Relaxed crystal structures

Li2MnN3 (Cmc21), relaxed in r2SCAN:
{"group": "Cmc2_1", "cell": {"a": 9.479, "b": 5.532, "c": 5.039}, "sites": [["Li", "8b", 0.1638, 0.1698, 0], ["Mn", "4a", 0, 0.3406, 0.5085], ["N", "4a", 0, 0.3768, 0.8588], ["N", "8b", 0.1395, 0.1905, 0.4276]]}

Be2CrN3 (P63/mmc), relaxed in r2SCAN:
{"group": "P6_3/mmc", "cell": {"a": 2.719, "c": 14.378}, "sites": [["Cr", "2b", 0, 0, 0.25], ["N", "4f", "1/3", "2/3", 0.1704], ["Be", "4f", "1/3", "2/3", 0.0526], ["N", "2a", 0, 0, 0]]}

KSi2N3 (C2/c), relaxed in r2SCAN:
{"group": "C2/c", "cell": {"a": 8.276, "b": 8.276, "c": 17.203, "beta": 96.9}, "sites": [["Si", "4e", 0, 0.0616, 0.25], ["Si", "4e", 0, 0.5635, 0.25], ["Si", "8f", 0.249, 0.8126, 0.25], ["Si", "8f", 0.0309, 0.8125, 0.3737], ["Si", "8f", 0.2808, 0.0626, 0.3733], ["N", "8f", 0.8953, 0.932, 0.3086], ["N", "8f", 0.1341, 0.6932, 0.3086], ["N", "8f", 0.1453, 0.1811, 0.3057], ["N", "8f", 0.3825, 0.944, 0.3056], ["N", "8f", 0.1691, 0.938, 0.4242], ["N", "8f", 0.918, 0.687, 0.4242], ["K", "8f", 0.9205, 0.1874, 0.4328], ["K", "8f", 0.6708, 0.9377, 0.433]]}

KSi2N3 (Pbcn), relaxed in r2SCAN:
{"group": "Pbcn", "cell": {"a": 9.485, "b": 5.657, "c": 5.002}, "sites": [["Si", "8d", 0.1746, 0.1408, 0.2594], ["K", "4c", 0, 0.6483, 0.25], ["N", "4c", 0, 0.1711, 0.25], ["N", "8d", 0.2389, 0.1187, 0.5943]]}
